Relaxed point defects in N3SO2F (Cc)

Each is one defect in a periodic cell, named by the atoms that it adds and removes. Nearby atoms may have rearranged, and its site needn't be the most stable one. Unless it was free, the lattice is the bulk crystal's, which may come from another functional.

Ti in place of one S atom (F10N30O20S9Ti, charge -2), loosely relaxed in r2SCAN+rVV10:
70
Lattice="9.4225 0 -4.1787 1.6757 -6.6103 -8.3847 1.6757 6.6103 -8.3847" pbc="T T T"
N 11.554 -0.958 -18.831
N 9.847 1.173 -16.907
N 10.834 1.696 -16.609
N 11.822 2.281 -16.248
O 5.42 -1.019 -15.82
F 7.2 1.244 -15.611
N 8.858 -1.145 -14.78
O 9.674 3.593 -14.843
S 5.489 -1.922 -14.743
N 9.829 -1.671 -14.534
N 3.084 -1.516 -14.409
N 10.812 -2.373 -14.205
N 4.026 -2.264 -14.062
O 4.406 0.99 -13.771
O 10.872 0.949 -13.576
F 6.176 -1.194 -13.538
S 7.588 -4.755 -12.666
O 8.381 -3.587 -12.719
N 7.577 1.129 -12.682
S 10.94 1.939 -12.571
O 5.436 3.404 -12.513
N 11.04 -5.431 -12.445
N 8.513 1.694 -12.396
Ti 4.331 1.867 -12.347
N 6.16 -4.292 -11.992
N 9.462 2.426 -12.035
O 9.585 -0.957 -11.603
O 2.688 -0.882 -11.643
F 8.169 -5.61 -11.507
S 5.969 4.276 -11.21
F 5.028 0.842 -10.996
O 7.084 3.422 -10.869
O 3.624 -3.027 -10.803
O 10.706 -2.966 -10.681
S 2.841 -1.865 -10.646
S 9.832 -1.873 -10.551
N 6.375 -1.471 -10.542
N 4.401 3.752 -10.425
N 3.585 4.662 -10.424
N 7.4 -1.857 -10.261
N 8.441 -2.43 -9.867
O 8.264 0.996 -9.56
F 6.123 5.084 -9.595
O 4.859 -5.537 -9.526
F 3.414 -1.153 -9.374
F 10.382 -1.03 -9.351
O 9.231 3.139 -8.745
O 5.771 -3.428 -8.58
S 8.417 2.002 -8.579
S 4.996 -4.604 -8.482
O 2.3 3.104 -8.482
N 5.003 1.3 -8.32
N 5.998 1.817 -8.178
N 2.578 -4.857 -8.103
N 3.538 -4.092 -7.892
N 7.003 2.513 -7.92
O 7.135 -0.9 -7.432
F 9.013 1.272 -7.311
F 2.037 1.207 -7.092
N 3.796 -1.131 -6.458
S 7.214 -1.854 -6.389
O 4.485 3.447 -6.435
N 4.767 -1.646 -6.192
N 5.742 -2.336 -5.843
O 5.758 0.994 -5.391
F 7.712 -1.076 -5.119
N 2.479 1.177 -4.157
N 3.478 1.654 -3.933
O 4.351 -1.049 -3.489
N 1.089 -1.147 -2.031

Ti in place of one S atom (F10N30O20S9Ti), loosely relaxed in r2SCAN+rVV10:
70
Lattice="9.4225 0 -4.1787 1.6757 -6.6103 -8.3847 1.6757 6.6103 -8.3847" pbc="T T T"
N 11.561 -1.107 -18.901
N 9.54 1.179 -17.11
N 10.532 1.596 -16.698
N 11.548 2.037 -16.207
O 5.403 -1.005 -15.928
F 7.09 1.239 -15.634
S 5.533 -1.935 -14.877
N 8.997 -1.061 -14.832
O 9.358 3.358 -14.669
N 9.984 -1.553 -14.583
N 3.109 -1.649 -14.514
N 4.085 -2.365 -14.198
N 10.973 -2.242 -14.246
O 4.209 0.749 -13.763
F 6.188 -1.198 -13.66
O 10.991 0.829 -13.552
O 8.486 -3.474 -12.859
S 7.674 -4.624 -12.756
N 7.722 1.203 -12.623
N 10.958 -5.481 -12.478
N 8.703 1.687 -12.33
Ti 3.865 1.115 -12.205
N 6.244 -4.116 -12.104
O 4.774 3.164 -12.125
N 9.698 2.333 -11.941
O 2.928 -0.73 -11.592
F 8.236 -5.42 -11.534
O 9.704 -0.994 -11.529
F 5.25 0.846 -11.043
N 5.052 3.433 -10.975
O 3.755 -2.944 -10.877
O 7.503 3.961 -10.893
S 6.329 4.757 -10.903
S 3.012 -1.785 -10.618
S 9.883 -1.904 -10.46
N 6.42 -1.46 -10.495
N 7.439 -1.862 -10.218
N 8.467 -2.465 -9.837
O 4.784 -5.513 -9.562
O 8.392 1.016 -9.51
F 6.042 5.184 -9.442
F 3.61 -1.133 -9.348
F 10.383 -1.055 -9.233
O 2.46 3.04 -8.691
O 5.663 -3.409 -8.573
O 9.244 3.185 -8.635
S 4.896 -4.59 -8.5
S 8.455 2.022 -8.52
S 1.711 1.875 -8.432
N 5.093 1.1 -8.276
N 6.035 1.717 -8.189
N 2.481 -4.88 -8.138
N 6.969 2.54 -8.038
N 3.427 -4.095 -7.923
O 6.976 -1.074 -7.252
F 2.347 1.24 -7.15
F 8.94 1.313 -7.203
O 4.589 3.474 -6.613
N 3.605 -1.102 -6.439
O 1.332 -3.009 -6.34
S 6.953 -2.05 -6.233
N 4.519 -1.704 -6.15
N 5.415 -2.483 -5.769
O 5.835 1.053 -5.419
F 7.388 -1.341 -4.904
N 2.554 1.356 -4.25
N 3.557 1.833 -4.036
O 4.467 -0.752 -3.381
N 1.605 -1.274 -2.199
N 0.539 -1.065 -1.977

Ti in place of one S atom (F10N30O20S9Ti, charge -1, atomic moments summing to 0.7 μB), loosely relaxed in r2SCAN+rVV10:
70
Lattice="9.4225 0 -4.1787 1.6757 -6.6103 -8.3847 1.6757 6.6103 -8.3847" pbc="T T T"
N 11.464 -1.053 -18.8
N 9.758 0.932 -16.896
N 10.751 1.501 -16.737
N 11.753 2.136 -16.576
O 5.299 -0.923 -15.777
F 7.208 1.165 -15.644
O 9.798 3.624 -14.933
S 5.433 -1.841 -14.716
N 8.865 -1.177 -14.665
N 9.847 -1.693 -14.44
N 3.013 -1.584 -14.388
N 10.842 -2.386 -14.132
N 3.987 -2.295 -14.059
O 10.912 1.04 -13.662
O 4.118 1.116 -13.687
F 6.033 -1.055 -13.496
S 7.595 -4.736 -12.657
O 8.399 -3.577 -12.709
N 7.614 1.162 -12.622
S 10.992 1.974 -12.603
N 11.013 -5.375 -12.456
O 5.629 3.262 -12.515
N 8.565 1.719 -12.371
Ti 4.356 1.964 -12.196
N 6.162 -4.262 -11.997
N 9.522 2.457 -12.042
O 2.687 -0.881 -11.589
O 9.584 -0.896 -11.591
F 8.157 -5.584 -11.472
S 5.989 4.265 -11.175
F 5.008 0.834 -10.958
O 3.657 -3.009 -10.747
O 7.087 3.457 -10.71
N 4.252 3.704 -10.714
S 2.858 -1.86 -10.587
S 9.84 -1.83 -10.559
N 6.381 -1.464 -10.534
N 3.502 4.658 -10.517
N 7.408 -1.856 -10.269
N 8.455 -2.438 -9.902
F 5.839 5.047 -9.631
O 4.815 -5.566 -9.55
O 8.28 1.018 -9.518
F 3.428 -1.127 -9.325
F 10.36 -1.009 -9.325
O 9.284 3.128 -8.666
O 5.808 -3.502 -8.592
S 4.989 -4.648 -8.497
S 8.465 1.993 -8.512
O 2.358 3.138 -8.48
N 5.033 1.368 -8.269
N 2.571 -4.838 -8.104
N 6.041 1.855 -8.104
N 3.56 -4.119 -7.858
N 7.063 2.512 -7.819
O 7.17 -0.888 -7.469
F 9.065 1.232 -7.27
F 2.095 1.177 -7.173
O 1.32 -2.9 -6.52
N 3.879 -1.193 -6.45
S 7.291 -1.852 -6.441
O 4.528 3.59 -6.414
N 4.857 -1.706 -6.21
N 5.846 -2.394 -5.888
O 5.77 0.994 -5.367
F 7.783 -1.09 -5.162
N 2.487 1.211 -4.196
N 3.483 1.688 -3.954
O 4.39 -1.109 -3.523
N 1.112 -1.079 -1.967

Ti in place of one S atom (F10N30O20S9Ti, charge +1, atomic moments summing to 0.7 μB), loosely relaxed in r2SCAN+rVV10:
70
Lattice="9.4225 0 -4.1787 1.6757 -6.6103 -8.3847 1.6757 6.6103 -8.3847" pbc="T T T"
N 12.291 -1.699 -18.661
F 8.514 -1.156 -17.703
N 10.797 1.296 -16.94
N 9.681 1.276 -16.746
O 5.004 -0.836 -15.986
F 6.998 1.233 -15.541
S 5.259 -1.684 -14.889
O 9.762 3.498 -14.948
O 6.271 -2.647 -14.802
N 8.882 -1.132 -14.638
N 9.841 -1.699 -14.438
N 10.807 -2.438 -14.158
N 3.932 -2.299 -14.172
O 10.939 0.974 -13.793
F 5.704 -0.555 -13.673
O 3.461 0.923 -13.29
O 5.362 2.896 -13.046
N 10.849 -5.311 -12.756
O 8.338 -3.473 -12.738
N 2.632 1.691 -12.679
S 11.112 1.859 -12.71
S 7.582 -4.658 -12.631
Ti 5.366 1.334 -12.593
N 7.597 1.243 -12.489
N 8.62 1.708 -12.326
N 9.631 2.335 -12.054
N 6.116 -4.201 -12.032
O 2.699 -0.986 -11.618
O 9.604 -0.988 -11.617
F 8.155 -5.399 -11.363
F 4.982 1.291 -10.858
O 3.617 -3.119 -10.752
O 10.534 -3.085 -10.658
N 6.339 -1.28 -10.681
O 7.161 3.575 -10.724
S 2.839 -1.957 -10.596
S 9.752 -1.919 -10.562
S 6.326 4.705 -10.606
N 9.592 5.342 -10.48
N 3.889 4.824 -10.403
N 7.309 -1.756 -10.341
N 4.883 4.172 -10.016
N 8.293 -2.39 -9.918
O 8.239 0.971 -9.568
O 4.805 -5.611 -9.489
F 3.42 -1.209 -9.352
F 10.311 -1.121 -9.342
O 9.28 3.04 -8.681
O 5.67 -3.475 -8.551
O 2.461 3.032 -8.576
S 4.859 -4.625 -8.481
S 8.464 1.901 -8.526
N 2.406 -4.808 -8.314
N 5.054 1.215 -8.114
N 6.056 1.728 -8.013
N 3.382 -4.12 -7.949
N 7.074 2.429 -7.814
O 7.154 -0.987 -7.46
F 2.191 1.03 -7.319
F 9.088 1.096 -7.338
S 7.317 -1.933 -6.425
N 3.917 -1.22 -6.301
N 4.903 -1.719 -6.062
N 5.901 -2.392 -5.721
O 5.824 0.989 -5.274
F 7.956 -1.178 -5.204
N 2.507 1.166 -4.251
N 3.474 1.694 -3.993
O 4.522 -0.929 -3.233
N 1.228 -1.307 -2.302

Ti in place of one S atom (F10N30O20S9Ti, charge +2), loosely relaxed in r2SCAN+rVV10:
70
Lattice="9.4225 0 -4.1787 1.6757 -6.6103 -8.3847 1.6757 6.6103 -8.3847" pbc="T T T"
N 9.347 0.32 -17.336
N 10.337 0.858 -17.228
N 11.295 1.695 -17.109
O 5.25 -0.814 -15.804
F 7.268 1.157 -15.66
O 9.837 3.642 -15.005
O 6.34 -2.806 -14.798
S 5.448 -1.716 -14.73
N 2.999 -1.733 -14.555
N 8.967 -1.245 -14.575
N 9.949 -1.765 -14.374
N 10.954 -2.476 -14.128
N 4.018 -2.298 -14.113
F 5.887 -0.857 -13.502
O 3.123 1.085 -13.255
O 8.535 -3.531 -12.764
N 7.925 0.959 -12.765
S 7.684 -4.655 -12.744
N 8.87 1.551 -12.59
N 9.78 2.373 -12.31
N 6.273 -4.162 -12.031
F 8.231 -5.569 -11.587
O 9.919 -0.94 -11.52
Ti 3.374 1.281 -11.451
O 3.663 3.175 -11.457
O 2.754 -0.732 -11.328
F 5.047 0.798 -11.276
O 6.521 3.196 -11.033
O 3.806 -2.916 -10.803
S 5.946 4.449 -10.776
N 9.739 5.279 -10.684
N 6.553 -1.346 -10.583
N 4.176 4.057 -10.58
N 3.43 5.126 -10.465
S 2.954 -1.868 -10.442
S 10.016 -1.835 -10.424
N 7.56 -1.781 -10.307
N 8.566 -2.421 -9.925
O 1.995 1.32 -9.821
O 8.384 1.175 -9.665
O 4.779 -5.645 -9.523
F 6.082 4.78 -9.278
F 10.39 -0.954 -9.166
F 3.498 -1.222 -9.137
O 5.93 -3.598 -8.717
O 9.215 3.293 -8.657
S 1.868 2.105 -8.6
S 8.523 2.062 -8.574
S 5.037 -4.672 -8.525
N 5.097 1.306 -8.467
O 2.554 3.328 -8.512
N 6.093 1.78 -8.201
N 1.634 -5.249 -8.124
N 2.636 -4.734 -8.027
N 3.664 -4.031 -7.874
N 7.089 2.42 -7.826
O 7.122 -0.9 -7.535
F 2.404 1.161 -7.505
F 9.201 1.27 -7.411
S 7.297 -1.854 -6.508
O 1.499 -2.915 -6.216
N 3.915 -1.108 -6.235
N 4.883 -1.681 -6.109
N 5.867 -2.432 -5.905
O 5.797 1.096 -5.462
F 7.812 -1.065 -5.246
N 2.592 1.354 -4.302
N 3.586 1.822 -4.025
O 4.429 -0.985 -3.143
N 1.09 -0.618 -1.811

As in place of one S atom (AsF10N30O20S9, charge -1), loosely relaxed in r2SCAN+rVV10:
70
Lattice="9.4225 0 -4.1787 1.6757 -6.6103 -8.3847 1.6757 6.6103 -8.3847" pbc="T T T"
N 11.42 -1.152 -18.892
N 10.043 1.156 -16.808
N 11.004 1.721 -16.546
O 5.33 -1.016 -15.864
F 7.236 1.172 -15.626
O 9.622 3.555 -14.882
S 5.415 -1.935 -14.797
N 8.858 -1.19 -14.702
N 2.983 -1.655 -14.482
N 9.835 -1.712 -14.469
N 3.961 -2.363 -14.155
N 10.82 -2.408 -14.143
O 4.057 0.804 -13.916
O 10.83 0.933 -13.675
F 6.045 -1.191 -13.574
O 8.334 -3.516 -12.827
O 5.05 3.322 -12.802
S 7.562 -4.687 -12.692
As 4.214 1.918 -12.725
S 10.974 1.916 -12.673
N 11.017 -5.427 -12.591
N 7.563 1.211 -12.624
N 8.54 1.731 -12.384
N 9.528 2.426 -12.057
N 6.121 -4.208 -12.038
N 2.539 2.406 -12.026
O 2.687 -0.971 -11.642
O 9.543 -0.944 -11.609
F 8.158 -5.443 -11.464
F 4.803 1.09 -11.293
O 10.523 -3.061 -10.771
O 3.627 -3.086 -10.739
O 7.131 3.538 -10.731
S 2.844 -1.919 -10.613
S 9.722 -1.918 -10.598
S 6.306 4.673 -10.616
N 6.304 -1.257 -10.489
N 7.295 -1.757 -10.265
N 3.873 4.842 -10.342
N 4.859 4.163 -10.002
N 8.293 -2.439 -9.948
O 4.871 -5.628 -9.523
O 8.29 0.955 -9.531
F 3.425 -1.162 -9.369
F 10.302 -1.165 -9.354
F 6.831 5.412 -9.327
O 5.772 -3.506 -8.602
O 2.35 3.068 -8.633
O 9.217 3.075 -8.629
S 4.995 -4.676 -8.485
S 8.424 1.917 -8.506
N 5.007 1.191 -8.393
N 2.568 -4.901 -8.179
N 5.99 1.708 -8.184
N 3.545 -4.185 -7.878
N 6.981 2.409 -7.878
O 7.027 -0.945 -7.429
F 8.998 1.157 -7.256
F 2.115 1.173 -7.225
O 4.47 3.469 -6.508
S 7.158 -1.896 -6.388
N 3.755 -1.172 -6.32
N 4.731 -1.69 -6.082
N 5.719 -2.381 -5.755
O 5.738 0.974 -5.343
F 7.732 -1.114 -5.15
N 2.477 1.194 -4.204
N 3.457 1.711 -3.975
O 4.518 -0.937 -3.223
N 1.218 -1.252 -2.197

As in place of one S atom (AsF10N30O20S9, charge +1), loosely relaxed in r2SCAN+rVV10:
70
Lattice="9.4225 0 -4.1787 1.6757 -6.6103 -8.3847 1.6757 6.6103 -8.3847" pbc="T T T"
N 11.468 -1.126 -18.823
N 9.811 0.956 -16.858
N 10.742 1.522 -16.542
N 11.666 2.241 -16.122
O 5.259 -1.043 -15.989
F 7.083 1.162 -15.677
S 5.438 -1.958 -14.924
N 8.966 -1.223 -14.772
O 9.442 3.376 -14.818
N 3.026 -1.668 -14.481
N 9.971 -1.687 -14.535
N 4.007 -2.393 -14.216
N 10.988 -2.334 -14.209
O 4.42 1.058 -13.771
F 6.084 -1.167 -13.745
O 10.882 0.838 -13.639
O 8.459 -3.444 -12.856
S 7.675 -4.599 -12.674
S 11.053 1.869 -12.691
N 10.961 -5.391 -12.523
N 7.662 1.119 -12.538
As 3.912 1.779 -12.43
N 8.638 1.654 -12.326
O 4.55 3.524 -12.298
N 6.206 -4.087 -12.104
N 9.621 2.364 -12.024
O 2.808 -0.794 -11.661
O 9.749 -1.015 -11.51
F 8.219 -5.279 -11.368
F 4.64 1.285 -10.97
N 4.578 3.981 -10.984
O 3.784 -2.939 -10.9
O 7.025 3.471 -10.763
S 2.988 -1.802 -10.677
S 6.255 4.633 -10.682
N 3.605 4.836 -10.743
N 6.396 -1.157 -10.594
O 10.584 -3.114 -10.471
S 9.786 -1.948 -10.454
N 7.346 -1.696 -10.3
N 8.299 -2.416 -9.922
O 4.769 -5.648 -9.591
O 8.36 0.954 -9.495
F 3.588 -1.094 -9.421
F 10.276 -1.15 -9.173
F 5.965 4.979 -9.217
O 2.389 3.031 -8.775
O 5.777 -3.564 -8.691
O 9.24 3.119 -8.654
S 4.924 -4.678 -8.571
S 8.507 1.928 -8.482
N 2.51 -4.825 -8.21
N 5.141 1.042 -8.179
N 3.492 -4.075 -8.02
N 6.106 1.615 -8.04
N 7.07 2.382 -7.813
O 7.032 -1.043 -7.331
F 9.156 1.193 -7.254
F 2.271 1.226 -7.243
O 4.517 3.469 -6.67
S 7.049 -2.027 -6.321
N 3.661 -1.126 -6.336
N 4.614 -1.692 -6.102
N 5.547 -2.453 -5.765
O 5.879 0.983 -5.251
F 7.603 -1.34 -5.024
N 2.609 1.224 -4.237
N 3.566 1.789 -4.018
O 4.747 -0.812 -3.05
N 1.028 -1.186 -2.04

As in place of one S atom (AsF10N30O20S9, atomic moments summing to 0.8 μB), loosely relaxed in r2SCAN+rVV10:
70
Lattice="9.4225 0 -4.1787 1.6757 -6.6103 -8.3847 1.6757 6.6103 -8.3847" pbc="T T T"
N 11.471 -1.105 -18.879
N 9.945 1.084 -16.807
N 10.899 1.633 -16.524
O 5.336 -1.061 -15.929
F 7.156 1.169 -15.643
S 5.442 -1.98 -14.86
O 9.547 3.486 -14.862
N 8.89 -1.203 -14.714
N 3.017 -1.657 -14.502
N 9.877 -1.71 -14.493
N 3.982 -2.393 -14.207
N 10.875 -2.394 -14.181
O 4.239 0.915 -13.895
O 10.824 0.891 -13.678
F 6.065 -1.213 -13.648
O 8.39 -3.489 -12.83
S 7.614 -4.657 -12.686
S 10.995 1.887 -12.691
N 10.99 -5.388 -12.613
N 7.578 1.208 -12.583
O 4.929 3.31 -12.602
As 4.082 1.818 -12.548
N 8.565 1.717 -12.36
N 6.168 -4.165 -12.052
N 2.431 2.325 -11.966
N 9.561 2.402 -12.047
O 2.712 -0.924 -11.685
O 9.623 -0.993 -11.582
F 8.201 -5.387 -11.432
F 4.741 1.075 -11.148
O 3.676 -3.035 -10.803
S 2.881 -1.882 -10.658
O 7.166 3.619 -10.748
O 10.581 -3.077 -10.627
S 6.295 4.715 -10.643
S 9.764 -1.932 -10.535
N 6.338 -1.265 -10.526
N 3.807 4.827 -10.469
N 7.323 -1.761 -10.272
N 4.775 4.039 -10.34
N 8.315 -2.439 -9.926
O 4.823 -5.616 -9.554
O 8.295 0.96 -9.554
F 3.468 -1.126 -9.42
F 10.299 -1.133 -9.293
F 6.544 5.343 -9.238
O 2.366 3.037 -8.699
O 9.238 3.076 -8.656
O 5.777 -3.521 -8.62
S 4.962 -4.666 -8.517
S 8.453 1.913 -8.523
N 5.051 1.124 -8.297
N 2.537 -4.848 -8.217
N 6.029 1.667 -8.133
N 3.516 -4.126 -7.933
N 7.012 2.399 -7.879
O 7.027 -0.983 -7.41
F 9.044 1.138 -7.293
F 2.162 1.171 -7.249
O 4.498 3.428 -6.571
S 7.123 -1.937 -6.372
N 3.723 -1.142 -6.349
N 4.691 -1.671 -6.098
N 5.657 -2.382 -5.75
O 5.804 0.979 -5.317
F 7.705 -1.191 -5.12
N 2.529 1.236 -4.237
N 3.507 1.754 -3.999
O 4.556 -0.837 -3.187
N 1.16 -1.211 -2.18

B in place of one N atom (BF10N29O20S10), loosely relaxed in r2SCAN+rVV10:
70
Lattice="9.4225 0 -4.1787 1.6757 -6.6103 -8.3847 1.6757 6.6103 -8.3847" pbc="T T T"
F 8.547 -1.109 -17.717
N 10.108 1.029 -16.737
N 11.041 1.636 -16.54
O 5.292 -1.018 -15.844
O 9.523 3.421 -14.858
S 5.446 -1.962 -14.801
N 8.902 -1.254 -14.725
N 9.884 -1.766 -14.498
N 3.003 -1.749 -14.497
N 10.884 -2.451 -14.187
N 3.994 -2.424 -14.149
O 10.827 0.936 -13.742
F 6.037 -1.18 -13.573
O 4.03 1.021 -13.62
O 8.395 -3.492 -12.753
S 7.616 -4.664 -12.663
S 11.005 1.874 -12.701
N 10.817 -5.529 -12.586
N 7.564 1.27 -12.625
S 4.048 1.969 -12.571
O 4.808 3.154 -12.601
N 8.566 1.731 -12.373
N 6.127 -4.182 -12.153
N 2.545 2.43 -12.085
N 9.582 2.365 -12.019
O 2.7 -0.94 -11.66
O 9.582 -0.946 -11.653
F 8.104 -5.391 -11.359
F 4.534 1.195 -11.291
O 3.712 -3.041 -10.828
O 10.578 -3.041 -10.77
S 2.886 -1.914 -10.655
S 9.775 -1.893 -10.62
O 7.115 3.537 -10.637
S 6.307 4.689 -10.552
N 6.354 -1.256 -10.505
N 9.768 5.364 -10.547
N 7.347 -1.745 -10.266
N 3.865 4.804 -10.312
O 4.695 -5.78 -9.995
N 8.358 -2.396 -9.935
N 4.875 4.215 -9.879
O 8.321 0.93 -9.535
F 3.457 -1.171 -9.393
F 10.378 -1.113 -9.405
S 4.934 -4.831 -8.935
O 6.125 -4.013 -8.876
O 2.381 3.029 -8.651
O 9.295 3.028 -8.629
S 8.5 1.872 -8.497
N 5.09 1.165 -8.353
N 2.411 -5.112 -8.137
N 6.075 1.677 -8.135
B 3.656 -4.483 -7.825
N 7.072 2.363 -7.823
O 7.052 -1.055 -7.464
F 2.182 1.085 -7.312
F 9.096 1.086 -7.276
F 3.824 -3.678 -6.78
O 4.551 3.481 -6.555
S 7.202 -1.94 -6.371
N 3.87 -0.971 -6.176
N 4.835 -1.5 -5.917
N 5.801 -2.196 -5.548
F 7.981 -1.165 -5.256
O 5.908 0.968 -5.297
N 2.519 1.238 -4.462
N 3.49 1.738 -4.168
O 4.484 -1.001 -3.227
N 1.192 -1.38 -2.252

B in place of one N atom (BF10N29O20S10, charge -1, atomic moments summing to 0.6 μB), loosely relaxed in r2SCAN+rVV10:
70
Lattice="9.4225 0 -4.1787 1.6757 -6.6103 -8.3847 1.6757 6.6103 -8.3847" pbc="T T T"
N 11.431 -1.069 -18.902
F 8.547 -1.091 -17.739
N 10.219 1.28 -16.829
N 11.179 1.791 -16.519
F 7.493 1.003 -15.876
O 5.274 -0.933 -15.771
S 5.373 -1.911 -14.761
O 9.75 3.654 -14.789
N 8.823 -1.219 -14.623
N 2.951 -1.648 -14.491
N 9.841 -1.672 -14.426
N 3.903 -2.397 -14.177
N 10.874 -2.304 -14.123
O 10.809 0.979 -13.734
O 4.041 0.996 -13.612
F 5.923 -1.19 -13.48
O 8.239 -3.403 -12.657
S 11.006 1.898 -12.679
O 4.97 3.121 -12.729
S 7.486 -4.596 -12.616
N 7.598 1.233 -12.586
S 4.182 1.965 -12.594
N 11.005 -5.362 -12.523
N 8.582 1.734 -12.34
N 5.999 -4.15 -12.055
N 9.586 2.393 -11.997
N 2.742 2.452 -11.948
O 2.608 -0.891 -11.739
O 9.632 -1.045 -11.575
F 8.013 -5.376 -11.363
F 4.754 1.196 -11.343
O 3.671 -2.916 -10.777
S 2.844 -1.783 -10.668
O 7.072 3.583 -10.696
O 10.331 -3.212 -10.573
S 6.28 4.745 -10.591
S 9.741 -1.937 -10.485
N 6.352 -1.084 -10.437
N 3.851 4.924 -10.249
N 7.335 -1.548 -10.121
N 4.851 4.243 -9.928
N 8.323 -2.157 -9.678
O 4.729 -5.725 -9.614
F 3.448 -0.917 -9.52
O 8.368 1.005 -9.459
O 6.104 -3.778 -9.036
S 5.132 -4.744 -8.655
O 2.412 3.029 -8.604
O 9.204 3.169 -8.595
S 8.472 1.975 -8.438
N 5.074 1.146 -8.3
N 2.484 -4.706 -8.099
N 6.046 1.685 -8.098
B 3.662 -3.969 -7.779
N 7.018 2.416 -7.803
N 3.637 -2.66 -7.252
F 2.156 1.067 -7.296
O 7.149 -0.828 -7.221
F 9.1 1.258 -7.2
N 4.661 -2.012 -6.865
O 4.469 3.528 -6.506
N 5.656 -2.759 -6.379
S 7.05 -1.967 -6.378
O 5.754 1.096 -5.296
F 1.104 -1.179 -5.187
F 7.154 -1.385 -4.89
N 2.409 1.196 -4.266
N 3.371 1.735 -4.013
O 4.455 -0.929 -3.247
N 1.187 -1.185 -2.089

B in place of one N atom (BF10N29O20S10, charge +1, atomic moments summing to 0.8 μB), loosely relaxed in r2SCAN+rVV10:
70
Lattice="9.4225 0 -4.1787 1.6757 -6.6103 -8.3847 1.6757 6.6103 -8.3847" pbc="T T T"
N 11.423 -1.331 -18.704
N 10.279 0.992 -17.147
N 11.137 1.616 -16.754
B 5.282 0.778 -16.349
O 4.943 -0.597 -15.85
F 8.115 1.202 -15.747
N 5.725 1.909 -15.518
S 5.431 -1.641 -14.915
O 9.734 3.613 -14.88
N 8.963 -1.168 -14.779
N 9.9 -1.741 -14.511
N 3.047 -1.735 -14.42
N 4.144 -2.335 -14.263
N 10.812 -2.507 -14.14
F 6.086 -0.862 -13.775
O 11.005 0.902 -13.797
O 4.017 0.842 -13.571
N 10.572 -5.073 -13.087
O 8.053 -3.307 -12.971
S 7.385 -4.543 -12.837
N 7.713 1.13 -12.67
O 4.926 3.012 -12.729
S 4.111 1.87 -12.599
N 8.7 1.63 -12.435
N 5.916 -4.177 -12.182
N 9.692 2.311 -12.101
N 2.606 2.376 -12.144
O 9.643 -1.056 -11.678
F 8.066 -5.268 -11.622
O 2.941 -1.272 -11.588
F 4.582 1.182 -11.275
O 7.392 3.529 -10.862
O 10.478 -3.246 -10.84
S 6.402 4.564 -10.771
S 9.75 -2.046 -10.675
N 3.466 4.75 -10.67
N 6.347 -1.24 -10.626
O 3.576 -3.412 -10.48
S 2.911 -2.167 -10.494
N 7.317 -1.768 -10.371
N 8.287 -2.471 -10.024
O 8.356 0.866 -9.642
F 10.373 -1.353 -9.416
F 3.46 -1.381 -9.258
F 6.563 5.16 -9.291
O 4.683 -5.835 -9.001
O 5.831 -3.559 -8.696
O 9.378 2.932 -8.691
N 2.149 -5.45 -8.612
S 1.716 1.818 -8.551
S 8.53 1.807 -8.604
O 2.517 2.981 -8.609
N 5.104 1.168 -8.452
N 6.098 1.672 -8.258
S 5.251 -4.677 -8.074
N 7.107 2.357 -7.971
O 7.005 -0.936 -7.417
F 9.065 1.005 -7.36
F 2.266 1.011 -7.322
O 4.666 4.024 -7.007
S 7.186 -1.894 -6.393
N 3.741 -1.321 -6.294
N 4.741 -1.807 -6.089
N 5.76 -2.477 -5.802
O 5.621 1.108 -5.488
F 7.678 -1.088 -5.121
N 2.413 0.949 -4.142
N 3.33 1.597 -4.004
O 4.735 -0.919 -3.271
N 1.079 -1.054 -2.009

B in place of one N atom (BF10N29O20S10, charge -2), loosely relaxed in r2SCAN+rVV10:
70
Lattice="9.4225 0 -4.1787 1.6757 -6.6103 -8.3847 1.6757 6.6103 -8.3847" pbc="T T T"
N 11.889 -0.445 -19.34
N 12.098 -1.528 -18.717
F 8.86 -1.15 -17.801
N 10.286 1.086 -16.983
N 11.188 1.674 -16.638
N 3.402 0.087 -15.947
O 5.909 -1.168 -15.787
F 7.429 1.339 -15.579
O 9.56 3.535 -15.127
S 5.324 -2.068 -14.841
N 8.853 -1.132 -14.747
N 9.809 -1.702 -14.535
N 10.76 -2.46 -14.247
O 10.773 0.88 -13.754
F 5.867 -1.44 -13.416
O 4.294 0.997 -13.365
O 8.269 -3.449 -12.925
S 10.971 1.935 -12.831
S 7.52 -4.626 -12.734
N 7.573 1.227 -12.563
O 4.852 3.303 -12.641
S 4.193 2.066 -12.463
N 8.556 1.776 -12.444
N 9.539 2.522 -12.25
N 6.081 -4.176 -12.071
N 2.648 2.448 -12.029
O 9.536 -0.99 -11.564
F 8.14 -5.306 -11.477
O 2.757 -0.845 -11.466
F 4.708 1.53 -11.071
O 3.598 -3.081 -10.818
O 7.168 3.533 -10.778
O 10.379 -3.145 -10.667
S 9.597 -1.982 -10.561
S 2.826 -1.936 -10.578
N 6.19 -1.186 -10.554
S 6.48 4.749 -10.604
N 7.154 -1.734 -10.335
N 4.086 5.091 -10.141
N 8.116 -2.472 -10.027
N 5.051 4.343 -9.891
O 5.276 -5.592 -9.522
O 8.179 0.927 -9.513
F 10.105 -1.253 -9.255
F 3.342 -1.345 -9.209
O 2.378 3.029 -8.935
O 5.491 -3.359 -8.572
O 9.208 2.985 -8.59
S 4.941 -4.68 -8.469
S 8.359 1.877 -8.479
N 4.942 1.201 -8.306
N 5.924 1.734 -8.132
N 3.49 -4.631 -8.02
N 6.923 2.44 -7.876
B 2.612 -5.629 -7.753
O 6.882 -0.962 -7.55
F 2.096 1.266 -7.347
F 8.861 1.057 -7.23
S 7.104 -1.922 -6.539
O 4.265 3.233 -6.433
N 3.701 -1.272 -6.304
N 2.137 4.312 -6.202
N 4.703 -1.755 -6.095
N 5.721 -2.394 -5.767
F 7.774 -1.173 -5.345
O 5.734 0.976 -5.334
N 2.463 1.191 -4.225
N 3.43 1.736 -4.004
O 4.657 -0.909 -3.252
N 1.446 -0.953 -1.928
